Relaxed crystal structures

La10MgGa9O30 (P-1), relaxed in r2SCAN:
{"group": "P-1", "cell": {"a": 7.797, "b": 9.446, "c": 9.569, "alpha": 81.19, "beta": 66.29, "gamma": 66.62}, "sites": [["La", "2i", 0.0489, 0.2982, 0.0994], ["La", "2i", 0.1502, 0.9007, 0.2976], ["La", "2i", 0.2501, 0.5, 0.5002], ["La", "2i", 0.3454, 0.0993, 0.7026], ["La", "2i", 0.4463, 0.7026, 0.9008], ["Mg", "1a", 0, 0, 0], ["Ga", "1d", 0.5, 0, 0], ["Ga", "2i", 0.1005, 0.599, 0.2004], ["Ga", "2i", 0.1999, 0.2004, 0.4003], ["Ga", "2i", 0.3012, 0.8001, 0.5989], ["Ga", "2i", 0.3999, 0.4001, 0.7996], ["O", "2i", -0.0035, 0.1932, 0.8722], ["O", "2i", 0.013, 0.3274, 0.5857], ["O", "2i", 0.037, 0.7872, 0.6374], ["O", "2i", 0.1612, 0.4158, 0.7629], ["O", "2i", 0.199, 0.0134, 0.5249], ["O", "2i", 0.1922, 0.8737, 0.806], ["O", "2i", 0.2017, 0.3873, 0.2735], ["O", "2i", 0.2143, 0.5252, 0.9866], ["O", "2i", 0.2458, 0.9861, 0.0367], ["O", "2i", 0.363, 0.6127, 0.1636], ["O", "2i", 0.3972, 0.2136, 0.923], ["O", "2i", 0.3879, 0.0767, 0.2138], ["O", "2i", 0.4007, 0.5862, 0.6735], ["O", "2i", 0.4117, 0.7256, 0.3877], ["O", "2i", 0.434, 0.1895, 0.4408]]}
